Relaxed surfaces of RbBi4Mo12W30 (P4/mmm)

Miller indices refer to the conventional cell with roughly a = 4.5 Å, c = 41.5 Å. A slab's termination, or an adsorbate's site, needn't be the most stable one. Unless it was free, the lattice is the bulk crystal's, which may come from another functional.

A (201) slab (20 Bi, 60 Mo, 5 Rb and 150 W atoms), relaxed in r2SCAN with the first 95 atoms held:
235
Lattice="4.4987 0 0 0 83.2173 0 0 0 29.037" pbc="T T F"
Rb 0 41.244 12.272
Bi 0 2.769 12.442
Bi 2.249 44.377 12.442
Mo 2.249 4.744 12.549
Mo 0 46.339 12.548
Mo 0 6.175 12.627
Mo 2.249 47.784 12.627
Mo 2.249 7.784 12.714
Mo 0 49.391 12.714
W 0 9.307 12.796
W 2.249 50.916 12.796
W 2.249 10.915 12.883
W 0 52.523 12.883
W 0 12.477 12.968
W 2.249 54.086 12.968
W 2.249 14.069 13.054
W 0 15.638 13.139
W 0 55.677 13.054
W 2.249 57.247 13.139
W 2.249 17.223 13.225
W 0 58.831 13.225
W 0 18.799 13.31
W 2.249 60.408 13.31
W 2.249 20.379 13.395
W 0 61.987 13.395
W 0 21.958 13.481
W 2.249 63.567 13.481
W 2.249 23.534 13.566
W 0 65.143 13.566
W 0 25.119 13.652
W 2.249 26.689 13.737
W 2.249 66.728 13.652
W 0 68.298 13.737
W 0 28.28 13.823
W 2.249 69.889 13.823
W 2.249 29.842 13.908
W 0 71.452 13.908
W 0 31.45 13.995
W 2.249 73.059 13.995
Mo 2.249 32.973 14.077
Mo 0 74.584 14.077
Mo 0 34.582 14.164
Mo 2.249 36.014 14.242
Mo 2.249 76.191 14.164
Mo 0 77.635 14.243
Bi 0 37.989 14.349
Bi 2.249 79.597 14.349
Rb 0 82.731 14.519
Bi 2.249 2.647 14.688
Bi 0 44.256 14.688
Mo 0 4.609 14.794
Mo 2.249 46.231 14.795
Mo 2.249 6.054 14.873
Mo 0 47.663 14.873
Mo 0 7.661 14.96
W 2.249 9.186 15.042
Mo 2.249 49.271 14.96
W 0 50.794 15.042
W 0 10.793 15.129
W 2.249 52.402 15.129
W 2.249 12.356 15.214
W 0 53.964 15.214
W 0 13.947 15.3
W 2.249 55.556 15.3
W 2.249 15.517 15.385
W 0 57.125 15.385
W 0 17.101 15.471
W 2.249 58.71 15.471
W 2.249 18.678 15.556
W 0 20.257 15.642
W 0 60.287 15.556
W 2.249 61.866 15.642
W 2.249 21.836 15.727
W 0 63.445 15.727
W 0 23.413 15.812
W 2.249 65.022 15.812
W 2.249 24.998 15.898
W 0 66.606 15.898
W 0 26.567 15.983
W 2.249 68.176 15.983
W 2.249 28.158 16.069
W 0 69.767 16.069
W 0 29.721 16.154
W 2.249 31.329 16.241
W 2.249 71.329 16.154
W 0 72.937 16.241
Mo 0 32.854 16.323
Mo 2.249 74.46 16.323
Mo 2.249 34.46 16.41
Mo 0 76.069 16.41
Mo 0 35.905 16.489
Mo 2.249 77.501 16.488
Bi 2.249 37.867 16.595
Bi 0 79.476 16.595
Rb 0 41.001 16.765
Bi 0 4.007 7.056
Mo 2.249 5.335 8.09
Mo 0 6.703 8.188
Mo 2.249 8.214 8.309
W 0 9.714 8.423
W 2.249 11.281 8.482
W 0 12.798 8.572
W 2.249 14.36 8.651
W 0 15.913 8.745
W 2.249 17.484 8.827
Bi 0 37.318 8.837
W 0 19.05 8.913
W 2.249 20.617 8.999
W 0 22.185 9.083
W 2.249 23.751 9.166
W 0 25.321 9.254
W 2.249 26.874 9.328
W 0 28.435 9.419
W 2.249 29.954 9.494
Bi 0 45.302 9.472
Rb 0 0.075 9.603
W 0 31.519 9.607
Mo 2.249 33.027 9.658
Mo 0 34.539 9.705
Mo 2.249 35.918 9.746
Bi 2.249 3.047 9.88
Mo 0 4.918 10.166
Mo 2.249 6.379 10.38
Mo 2.249 46.645 10.424
Mo 0 7.975 10.481
Mo 0 48.066 10.464
Mo 2.249 49.6 10.54
W 2.249 9.503 10.575
W 0 11.088 10.649
W 2.249 12.647 10.734
W 0 51.122 10.657
W 2.249 52.695 10.716
W 0 14.221 10.813
W 0 54.231 10.809
W 2.249 15.786 10.902
W 2.249 55.807 10.89
W 0 17.358 10.985
W 0 57.372 10.983
W 2.249 18.929 11.068
W 2.249 58.951 11.066
W 0 60.528 11.149
W 0 20.5 11.153
W 2.249 22.071 11.239
W 2.249 62.104 11.24
W 0 23.642 11.325
W 0 63.681 11.32
Bi 0 79.055 11.321
W 2.249 25.215 11.413
W 2.249 65.258 11.408
W 0 26.78 11.493
W 0 66.838 11.496
W 2.249 28.353 11.584
W 2.249 68.405 11.573
W 0 29.912 11.668
W 0 69.983 11.663
W 2.249 71.521 11.736
W 2.249 31.497 11.768
Mo 0 33.024 11.839
Bi 2.249 38.005 11.768
W 0 73.096 11.847
Mo 2.249 34.629 11.911
Mo 0 36.094 11.867
Mo 2.249 74.619 11.897
Mo 0 76.161 11.978
Mo 2.249 77.573 12.107
Mo 0 46.275 16.927
Mo 0 6.002 17.124
Mo 2.249 47.687 17.06
Mo 0 49.232 17.139
Mo 2.249 4.532 17.183
Mo 2.249 7.601 17.2
W 2.249 50.757 17.187
Bi 0 2.584 17.261
W 0 9.132 17.272
W 0 52.333 17.3
W 2.249 10.718 17.37
W 2.249 53.871 17.374
W 0 12.279 17.452
W 2.249 13.852 17.544
W 0 55.45 17.464
W 2.249 57.016 17.541
W 0 15.419 17.624
W 0 58.596 17.63
W 2.249 16.991 17.712
Bi 2.249 44.786 17.689
W 2.249 60.172 17.717
W 0 18.563 17.799
W 0 61.749 17.797
W 2.249 20.134 17.884
W 2.249 63.325 17.888
W 0 21.706 17.968
W 0 64.901 17.971
W 2.249 23.277 18.052
W 0 24.85 18.135
W 2.249 66.482 18.054
W 0 68.047 18.146
W 2.249 26.414 18.224
W 2.249 69.626 18.227
W 0 27.989 18.303
W 0 71.163 18.32
W 2.249 29.546 18.388
W 2.249 72.741 18.378
W 0 31.134 18.459
Mo 0 74.258 18.495
Mo 2.249 32.657 18.554
Mo 2.249 75.804 18.583
Mo 0 77.219 18.6
Mo 0 34.269 18.657
Mo 2.249 35.703 18.853
Bi 0 37.595 19.172
Mo 0 4.695 19.263
Mo 2.249 6.067 19.339
Mo 0 7.595 19.379
W 2.249 9.1 19.429
W 0 10.671 19.541
Bi 2.249 78.618 19.538
Rb 0 81.811 19.543
W 2.249 12.191 19.617
W 0 13.756 19.707
W 2.249 15.31 19.782
W 0 16.882 19.871
W 2.249 18.449 19.954
W 0 20.018 20.038
Bi 2.249 3.229 20.126
W 2.249 21.585 20.124
W 0 23.151 20.21
W 2.249 24.722 20.293
W 0 26.274 20.386
W 2.249 27.834 20.465
W 0 29.353 20.553
W 2.249 30.919 20.611
Mo 0 32.425 20.721
Mo 2.249 33.93 20.837
Mo 0 35.306 20.958
Bi 2.249 36.584 22.019

A (101) slab (12 Bi, 36 Mo, 3 Rb and 90 W atoms), relaxed in r2SCAN with the first 49 atoms held:
141
Lattice="4.4987 0 0 0 41.7907 0 0 0 29.1474" pbc="T T F"
W 2.249 18.597 12.252
W 0 20.169 12.423
W 2.249 21.741 12.593
Bi 0 2.393 12.76
W 0 23.311 12.763
W 2.249 24.889 12.934
Mo 2.249 4.36 12.973
Mo 0 5.785 13.128
W 0 26.452 13.103
Mo 2.249 7.387 13.301
W 2.249 28.036 13.274
W 0 29.592 13.443
W 0 8.903 13.465
W 2.249 10.505 13.639
W 2.249 31.192 13.616
W 0 12.06 13.807
Mo 0 32.711 13.781
W 2.249 13.644 13.979
Mo 2.249 34.31 13.954
W 0 15.207 14.148
Mo 0 35.749 14.109
W 2.249 16.785 14.319
Bi 2.249 37.702 14.321
W 0 18.354 14.489
W 2.249 19.927 14.659
Rb 0 40.822 14.659
W 0 21.499 14.829
Bi 2.249 2.151 14.997
W 2.249 23.069 14.999
Mo 0 4.105 15.208
W 0 24.647 15.17
W 2.249 26.209 15.339
Mo 2.249 5.543 15.364
Mo 0 7.143 15.537
W 0 27.794 15.511
W 2.249 8.661 15.701
W 2.249 29.349 15.679
W 0 10.262 15.875
W 0 30.95 15.852
W 2.249 11.818 16.043
Mo 2.249 32.466 16.017
W 0 13.402 16.215
Mo 0 34.068 16.19
Mo 2.249 35.494 16.344
W 2.249 14.965 16.384
W 0 16.542 16.555
Bi 0 37.46 16.557
W 2.249 18.112 16.725
W 0 19.685 16.895
Bi 0 3.895 7.473
W 0 20.816 8.173
W 2.249 22.286 8.273
W 0 23.853 8.402
W 2.249 25.367 8.544
Mo 2.249 5.166 8.569
Mo 0 6.534 8.734
W 0 26.914 8.705
Mo 2.249 8.041 8.922
W 2.249 28.445 8.882
Bi 2.249 37.454 8.887
W 0 29.959 9.047
W 0 9.53 9.116
W 2.249 31.52 9.243
W 2.249 11.087 9.259
W 0 12.593 9.436
Mo 0 33.022 9.37
Mo 2.249 34.551 9.485
Rb 0 40.952 9.471
W 2.249 14.143 9.6
Mo 0 35.913 9.652
W 0 15.704 9.785
W 2.249 17.27 9.935
W 0 18.84 10.045
W 2.249 20.363 10.129
Bi 2.249 2.756 10.22
W 0 21.981 10.37
W 2.249 23.541 10.531
Mo 0 4.649 10.617
W 0 25.123 10.708
Mo 2.249 6.097 10.899
W 2.249 26.675 10.867
W 0 28.245 11.049
Mo 0 7.692 11.083
W 2.249 29.795 11.212
W 2.249 9.211 11.256
W 0 10.79 11.416
W 0 31.373 11.394
Mo 2.249 32.898 11.545
W 2.249 12.345 11.587
W 0 13.912 11.749
Mo 0 34.484 11.707
Mo 2.249 35.955 11.724
Bi 0 37.887 11.799
W 2.249 15.473 11.923
W 0 17.033 12.089
W 2.249 21.253 17.059
W 0 22.814 17.227
W 2.249 24.383 17.395
Bi 0 1.954 17.507
Mo 2.249 3.889 17.597
Mo 0 5.366 17.611
W 0 25.94 17.568
W 2.249 27.511 17.732
Mo 2.249 6.948 17.769
W 0 8.48 17.922
W 0 29.062 17.902
W 2.249 10.051 18.104
W 2.249 30.643 18.06
Mo 0 32.161 18.234
W 0 11.613 18.274
W 2.249 13.17 18.447
Mo 2.249 33.756 18.419
W 0 14.749 18.615
Mo 0 35.201 18.704
W 2.249 16.308 18.778
W 0 17.929 19.016
W 2.249 19.451 19.1
Bi 2.249 37.095 19.1
W 0 21.021 19.213
W 2.249 22.581 19.364
W 0 24.16 19.541
Mo 0 3.921 19.656
W 2.249 25.7 19.719
Mo 2.249 5.284 19.825
Rb 0 40.683 19.845
Mo 0 6.826 19.944
W 0 27.254 19.886
W 2.249 8.318 20.063
W 2.249 28.756 20.057
W 0 30.32 20.198
W 0 9.888 20.276
Bi 2.249 2.386 20.433
W 2.249 11.38 20.434
Mo 2.249 31.811 20.39
W 0 12.939 20.613
Mo 0 33.32 20.583
W 2.249 14.442 20.743
Mo 2.249 34.688 20.752
W 0 16.015 20.872
W 2.249 17.486 20.972
Bi 0 35.953 21.854

A (114) slab (16 Bi, 48 Mo, 4 Rb and 120 W atoms), relaxed in r2SCAN with the first 70 atoms held:
188
Lattice="6.3621 0 0 0 43.4526 0 0 0 28.1195" pbc="T T F"
Bi 1.591 1.603 11.937
Bi 4.772 1.603 11.937
Mo 0 6.872 11.887
Mo 3.181 6.87 11.887
Mo 1.591 34.861 12.142
Mo 4.772 34.861 12.142
W 0 29.857 12.273
W 3.181 29.857 12.273
W 1.591 24.868 12.408
W 4.772 24.868 12.408
W 0 19.863 12.539
W 3.181 19.863 12.539
Rb 0 41.59 12.539
W 1.591 14.858 12.67
W 4.772 14.858 12.67
W 0 9.87 12.805
W 3.181 9.869 12.805
Mo 1.591 4.865 12.936
Mo 4.772 4.865 12.936
Bi 1.591 38.123 13.141
Bi 4.772 38.123 13.141
Mo 0 32.855 13.191
Mo 3.181 32.857 13.191
W 1.591 27.895 13.335
W 4.772 27.895 13.335
W 0 22.885 13.464
W 3.181 22.885 13.464
W 1.591 17.885 13.597
W 4.772 17.885 13.597
W 0 12.89 13.73
W 3.181 12.889 13.73
W 1.591 7.864 13.855
W 4.772 7.864 13.855
Mo 0 3.016 14.033
Mo 3.181 3.029 14.037
Mo 0 35.766 14.082
Mo 3.181 35.779 14.086
W 1.591 30.931 14.265
W 4.772 30.931 14.265
W 0 25.906 14.389
W 3.181 25.905 14.389
W 1.591 20.91 14.523
W 4.772 20.91 14.523
W 0 15.91 14.655
W 3.181 15.91 14.655
W 1.591 10.9 14.784
W 4.772 10.9 14.784
Mo 0 5.938 14.928
Mo 3.181 5.94 14.929
Bi 1.591 0.672 14.979
Bi 4.772 0.672 14.979
Mo 1.591 33.93 15.183
Mo 4.772 33.93 15.183
W 0 28.926 15.314
W 3.181 28.925 15.314
W 1.591 23.937 15.45
W 4.772 23.937 15.45
W 0 18.932 15.581
W 3.181 18.932 15.581
Rb 3.181 40.658 15.581
W 1.591 13.927 15.711
W 4.772 13.927 15.711
W 0 8.938 15.847
W 3.181 8.939 15.847
Mo 1.591 3.934 15.978
Mo 4.772 3.934 15.978
Mo 0 31.925 16.233
Mo 3.181 31.923 16.232
Bi 1.591 37.192 16.182
Bi 4.772 37.192 16.182
Mo 0 5.698 8.039
Mo 3.181 5.696 8.04
W 1.591 32.648 8.401
W 4.772 32.648 8.401
Bi 1.586 3.176 8.492
Bi 4.776 3.176 8.492
W 0 27.694 8.521
W 3.181 27.694 8.521
W 1.59 22.7 8.66
W 4.772 22.7 8.66
Mo 0 7.974 8.848
W 0 17.702 8.794
W 3.181 17.702 8.794
Mo 3.181 7.977 8.853
W 1.591 12.684 8.927
W 4.771 12.684 8.927
Rb 3.181 43.076 8.941
Mo 1.592 35.653 9.217
Mo 4.77 35.653 9.217
W 0 30.778 9.255
W 3.181 30.777 9.255
Bi 1.592 38.557 9.281
Bi 4.77 38.557 9.281
W 1.591 25.838 9.379
W 4.772 25.838 9.379
W 0 20.842 9.514
W 3.181 20.842 9.514
W 1.591 15.841 9.643
W 4.772 15.841 9.643
W 0 10.827 9.783
W 3.181 10.828 9.783
Mo 1.591 5.92 9.955
Mo 4.771 5.92 9.955
Mo 0 33.748 10.144
Mo 3.181 33.745 10.143
W 1.59 28.816 10.294
W 4.772 28.816 10.294
W 0 23.826 10.416
W 3.181 23.826 10.416
W 1.591 18.826 10.552
W 4.772 18.826 10.552
W 0 13.826 10.681
W 3.181 13.826 10.68
W 1.591 8.838 10.851
W 4.772 8.838 10.851
Mo 0 36.68 10.937
Mo 3.181 36.673 10.93
Mo 0 3.934 10.953
Mo 3.181 3.924 10.951
W 1.59 31.831 11.254
W 4.772 31.831 11.254
W 0 26.829 11.371
W 3.181 26.83 11.371
W 1.591 21.838 11.504
W 4.772 21.838 11.504
W 0 16.836 11.634
W 3.181 16.836 11.634
W 1.59 11.84 11.773
W 4.772 11.84 11.773
W 1.591 26.955 16.346
W 4.771 26.955 16.346
W 0 21.959 16.485
W 3.181 21.959 16.485
W 1.591 16.957 16.615
W 4.772 16.957 16.615
W 0 11.965 16.749
W 3.181 11.966 16.749
W 1.591 6.964 16.866
W 4.771 6.964 16.866
Mo 0 2.122 17.19
Mo 3.181 2.115 17.183
Mo 0 34.872 17.168
Mo 3.181 34.861 17.167
W 1.591 29.957 17.269
W 4.772 29.957 17.269
W 0 24.969 17.439
W 3.181 24.969 17.439
W 1.591 19.969 17.568
W 4.772 19.969 17.568
W 0 14.969 17.703
W 3.181 14.969 17.703
W 1.591 9.979 17.826
W 4.772 9.979 17.826
Mo 0 5.05 17.976
Mo 3.181 5.047 17.976
Mo 1.59 32.875 18.164
Mo 4.772 32.875 18.164
W 0 27.968 18.336
W 3.181 27.968 18.336
W 1.591 22.954 18.477
W 4.772 22.954 18.477
W 0 17.953 18.606
W 3.181 17.953 18.606
W 1.591 12.957 18.74
W 4.772 12.957 18.74
Bi 1.589 0.238 18.838
Bi 4.773 0.238 18.838
Mo 1.589 3.142 18.902
Mo 4.773 3.142 18.902
W 0 8.018 18.865
W 3.181 8.018 18.864
W 1.59 26.111 19.193
W 4.772 26.111 19.193
Rb 0 39.172 19.179
W 0 21.093 19.325
W 3.181 21.093 19.325
Mo 0 30.818 19.267
Mo 3.181 30.821 19.271
W 1.591 16.095 19.46
W 4.771 16.095 19.46
W 0 11.101 19.598
W 3.181 11.101 19.598
Bi 1.595 35.619 19.628
Bi 4.767 35.619 19.628
W 1.591 6.147 19.719
W 4.772 6.147 19.719
Mo 0 33.099 20.079
Mo 3.181 33.097 20.081

A (113) slab (16 Bi, 48 Mo, 4 Rb and 120 W atoms), relaxed in r2SCAN with the first 70 atoms held:
188
Lattice="6.3621 0 0 3.181 42.6297 0 0 0 28.2217" pbc="T T F"
Mo 1.591 4.603 12.029
Mo 4.772 4.603 12.029
W 3.181 25.694 11.978
W 6.362 25.693 11.978
Rb 6.362 40.493 12.113
W 3.181 12.664 12.249
W 6.362 12.663 12.249
Mo 4.772 33.754 12.197
Mo 7.953 33.754 12.197
W 1.591 20.72 12.467
W 4.772 20.72 12.467
W 1.591 7.66 12.731
W 4.772 7.66 12.731
W 3.181 28.772 12.685
W 6.362 28.771 12.685
W 3.181 15.742 12.956
W 6.362 15.742 12.956
Bi 4.772 37.079 12.961
Bi 7.953 37.079 12.961
W 4.772 23.806 13.176
W 7.953 23.806 13.176
Mo 3.181 2.837 13.255
Mo 6.362 2.85 13.258
W 1.591 10.754 13.442
W 4.772 10.754 13.442
Mo 3.181 31.829 13.387
Mo 6.362 31.827 13.387
W 3.181 18.822 13.663
W 6.362 18.822 13.663
Mo 3.181 5.816 13.94
Mo 6.362 5.818 13.94
W 4.772 26.891 13.885
W 7.953 26.891 13.885
Mo 3.181 34.808 14.071
Mo 6.362 34.795 14.068
W 1.591 13.839 14.151
W 4.772 13.839 14.151
Bi 1.591 0.566 14.366
Bi 4.772 0.566 14.366
W 3.181 21.903 14.371
W 6.362 21.903 14.371
W 3.181 8.873 14.642
W 6.362 8.874 14.642
W 4.772 29.985 14.595
W 7.953 29.985 14.595
W 1.591 16.925 14.859
W 4.772 16.925 14.859
Mo 1.591 3.891 15.13
Mo 4.772 3.891 15.13
W 3.181 24.981 15.078
W 6.362 24.982 15.078
Rb 3.181 39.781 15.213
W 3.181 11.951 15.349
W 6.362 11.952 15.349
Mo 4.772 33.042 15.297
Mo 7.953 33.042 15.297
W 1.591 20.008 15.567
W 4.772 20.008 15.567
W 1.591 6.948 15.832
W 4.772 6.948 15.832
W 3.181 28.059 15.785
W 6.362 28.06 15.785
W 3.181 15.03 16.056
W 6.362 15.03 16.056
Bi 4.772 36.367 16.061
Bi 7.953 36.367 16.061
W 4.772 23.093 16.276
W 7.953 23.093 16.276
Mo 3.181 2.138 16.359
Mo 6.362 2.125 16.356
Bi 1.599 3.052 7.559
Bi 4.763 3.052 7.559
Rb 3.181 42.303 8.021
W 1.591 15.194 8.179
W 4.772 15.194 8.179
W 3.181 23.227 8.377
W 6.362 23.227 8.377
W 4.772 31.279 8.615
W 7.952 31.279 8.615
W 3.181 10.252 8.661
W 6.362 10.252 8.661
W 1.59 18.335 8.872
W 4.772 18.335 8.872
Mo 1.597 5.488 9.073
Mo 4.765 5.488 9.073
W 3.181 26.395 9.055
W 6.362 26.397 9.055
Bi 4.771 37.214 9.062
Bi 7.953 37.214 9.062
W 3.181 13.424 9.159
W 6.362 13.424 9.159
Mo 4.77 34.326 9.224
Mo 7.954 34.326 9.224
W 4.772 21.473 9.373
W 7.953 21.473 9.373
W 3.181 29.482 9.602
W 6.362 29.482 9.602
W 1.59 8.478 9.665
W 4.772 8.478 9.665
W 3.181 16.473 9.852
W 6.362 16.473 9.852
Mo 3.181 3.73 10.001
Mo 6.362 3.723 9.997
W 4.772 24.527 10.043
W 7.952 24.527 10.043
W 1.59 11.496 10.341
W 4.772 11.496 10.341
Mo 3.181 32.498 10.287
Mo 6.362 32.501 10.287
W 3.181 19.529 10.55
W 6.362 19.529 10.55
W 4.772 27.589 10.763
W 7.953 27.589 10.763
Mo 3.181 6.598 10.856
Mo 6.362 6.593 10.853
Mo 3.181 35.477 10.856
Mo 6.362 35.483 10.864
Bi 1.59 1.394 11.058
Bi 4.772 1.394 11.058
W 1.591 14.551 11.083
W 4.772 14.551 11.083
W 3.181 22.602 11.291
W 6.362 22.602 11.291
W 4.772 30.665 11.525
W 7.953 30.665 11.525
W 3.181 9.603 11.576
W 6.362 9.602 11.576
W 1.591 17.636 11.818
W 4.772 17.636 11.818
W 1.591 10.064 16.512
W 4.772 10.064 16.512
Mo 3.181 31.085 16.452
Mo 6.362 31.085 16.452
W 3.181 18.126 16.743
W 6.362 18.126 16.743
Mo 3.181 5.159 17.034
Mo 6.362 5.158 17.033
W 4.771 26.173 16.954
W 7.953 26.173 16.954
Mo 3.181 34.102 17.206
Mo 6.362 34.112 17.205
W 1.59 13.132 17.278
W 4.772 13.132 17.278
W 3.181 21.196 17.503
W 6.362 21.196 17.503
W 3.181 8.193 17.745
W 6.362 8.193 17.745
W 4.772 29.226 17.664
W 7.953 29.226 17.664
W 1.59 16.199 17.99
W 4.772 16.199 17.99
Bi 1.593 0.234 18.137
Bi 4.77 0.234 18.137
Mo 1.59 3.345 18.198
Mo 4.773 3.345 18.198
W 3.181 24.259 18.209
W 6.362 24.259 18.209
Mo 4.774 32.199 18.322
Mo 7.95 32.199 18.322
W 3.181 11.211 18.445
W 6.362 11.211 18.445
W 1.591 19.254 18.667
W 4.772 19.254 18.667
W 1.59 6.304 18.884
W 4.772 6.304 18.884
W 3.181 27.319 18.871
W 6.362 27.318 18.87
Rb 6.362 38.493 18.937
W 3.181 14.328 18.974
W 6.362 14.328 18.974
W 4.772 22.386 19.189
W 7.952 22.386 19.189
W 1.591 9.425 19.431
W 4.771 9.425 19.431
Mo 6.362 30.239 19.575
Mo 3.181 30.252 19.579
Bi 4.767 35.045 19.6
Bi 7.957 35.045 19.6
W 3.181 17.496 19.656
W 6.362 17.496 19.656
Mo 3.181 2.194 19.775
Mo 6.362 2.189 19.775
W 4.772 25.562 19.868
W 7.953 25.562 19.868
Mo 3.181 4.587 20.084
Mo 6.362 4.583 20.083
Mo 3.181 32.577 20.215
Mo 6.362 32.572 20.217
